Relaxed structures: KTa0.75Nb0.25O3/KTaO3 on GdScO3(001)

Each layer is strained to the substrate's lattice, and an alloy is one ordered cell. In a superlattice, the layers' middles were held while the interfaces relaxed.

Bulk KTa0.75Nb0.25O3, strained in its (001) plane, started from a⁻a⁻c⁻ tilts (KTa0.75Nb0.25O3), relaxed in r2SCAN:
{"group": "P4/m", "cell": {"a": 5.601, "c": 8.007}, "sites": [["K", "4i", 0, 0.5, 0.2504], ["Nb", "1d", 0.5, 0.5, 0.5], ["O", "2g", 0, 0, 0.2501], ["O", "2h", 0.5, 0.5, 0.2497], ["O", "4j", 0.2499, 0.25, 0], ["O", "4k", 0.2498, 0.75, 0.5], ["Ta", "1a", 0, 0, 0], ["Ta", "1b", 0, 0, 0.5], ["Ta", "1c", 0.5, 0.5, 0]]}

A superlattice of the two layers (24 K, 3 Nb, 72 O and 21 Ta atoms), relaxed in r2SCAN:
120
Lattice="5.601 0 0 0 5.601 0 0 0 48.0231" pbc="T T T"
Ta 0 0 0.001
O 1.4 1.4 0.001
O 4.201 1.4 0.001
Ta 2.801 2.8 -0.001
O 1.4 4.201 0.001
O 4.201 4.201 0.001
O 0 0 2.003
K 2.801 0 2.005
K 0 2.801 2.005
O 2.8 2.8 1.999
Ta 0 0 4.004
O 1.4 1.4 4.004
O 4.201 1.4 4.003
Nb 2.8 2.8 4.003
O 1.4 4.201 4.004
O 4.201 4.201 4.003
O 0 0 6.005
K 2.8 0 6.002
K 0 2.8 6.002
O 2.801 2.8 6.007
Ta 0 0 8.007
O 1.4 1.4 8.007
O 4.201 1.4 8.007
Ta 2.801 2.8 8.007
O 1.4 4.201 8.007
O 4.201 4.201 8.007
O 0 0 10.009
K 2.801 0 10.011
K 0 2.801 10.011
O 2.8 2.8 10.006
Ta 0 0 12.01
O 1.4 1.4 12.01
O 4.201 1.4 12.01
Nb 2.801 2.8 12.01
O 1.4 4.201 12.01
O 4.201 4.201 12.01
O 0 0 14.011
K 2.8 0 14.008
K 0 2.8 14.008
O 2.801 2.801 14.014
Ta 0 0 16.013
O 1.4 1.4 16.013
O 4.201 1.4 16.013
Ta 2.801 2.8 16.013
O 1.4 4.201 16.013
O 4.201 4.201 16.013
O 0 0 18.015
K 2.801 0 18.018
K 0 2.8 18.017
O 2.8 2.8 18.012
Ta 0 0 20.015
O 1.4 1.4 20.016
O 4.201 1.4 20.016
Nb 2.801 2.8 20.016
O 1.4 4.201 20.016
O 4.201 4.201 20.016
O 0 0 22.016
K 2.801 0 22.015
K 0 2.8 22.015
O 2.801 2.8 22.021
Ta 0 0 24.018
O 1.4 1.4 24.018
O 4.201 1.4 24.018
Ta 2.801 2.8 24.019
O 1.401 4.201 24.018
O 4.201 4.201 24.018
O 0.001 0 26.018
K 2.801 0 26.019
K 0 2.8 26.018
O 2.8 2.8 26.02
Ta 0 0 28.019
O 1.4 1.401 28.02
O 4.201 1.4 28.019
Ta 2.801 2.801 28.02
O 1.401 4.201 28.02
O 4.201 4.2 28.019
K 2.801 0 30.02
O 5.6 0 30.019
K 0 2.801 30.02
O 2.801 2.801 30.02
Ta 0 0 32.02
O 1.4 1.401 32.019
O 4.2 1.4 32.021
Ta 2.801 2.8 32.02
O 1.401 4.201 32.019
O 4.201 4.2 32.021
O 0.001 0 34.02
K 2.801 0 34.02
K 0 2.8 34.02
O 2.8 2.801 34.02
Ta 0 0 36.021
O 1.4 1.401 36.021
O 4.2 1.4 36.02
Ta 2.801 2.8 36.021
O 1.401 4.201 36.021
O 4.201 4.2 36.02
K 2.8 0 38.021
O 5.6 0 38.021
K 0 2.801 38.021
O 2.801 2.8 38.021
Ta 0 0 40.022
O 1.4 1.401 40.021
O 4.2 1.4 40.022
Ta 2.801 2.8 40.022
O 1.401 4.201 40.021
O 4.201 4.2 40.022
O 0.001 0 42.022
K 2.801 0 42.022
K 0 2.8 42.022
O 2.8 2.801 42.022
Ta 0 0 44.023
O 1.4 1.401 44.023
O 4.2 1.4 44.022
Ta 2.801 2.801 44.022
O 1.401 4.201 44.023
O 4.201 4.2 44.022
O 0 0 46.024
K 2.801 0 46.023
K 0 2.801 46.023
O 2.801 2.801 46.022
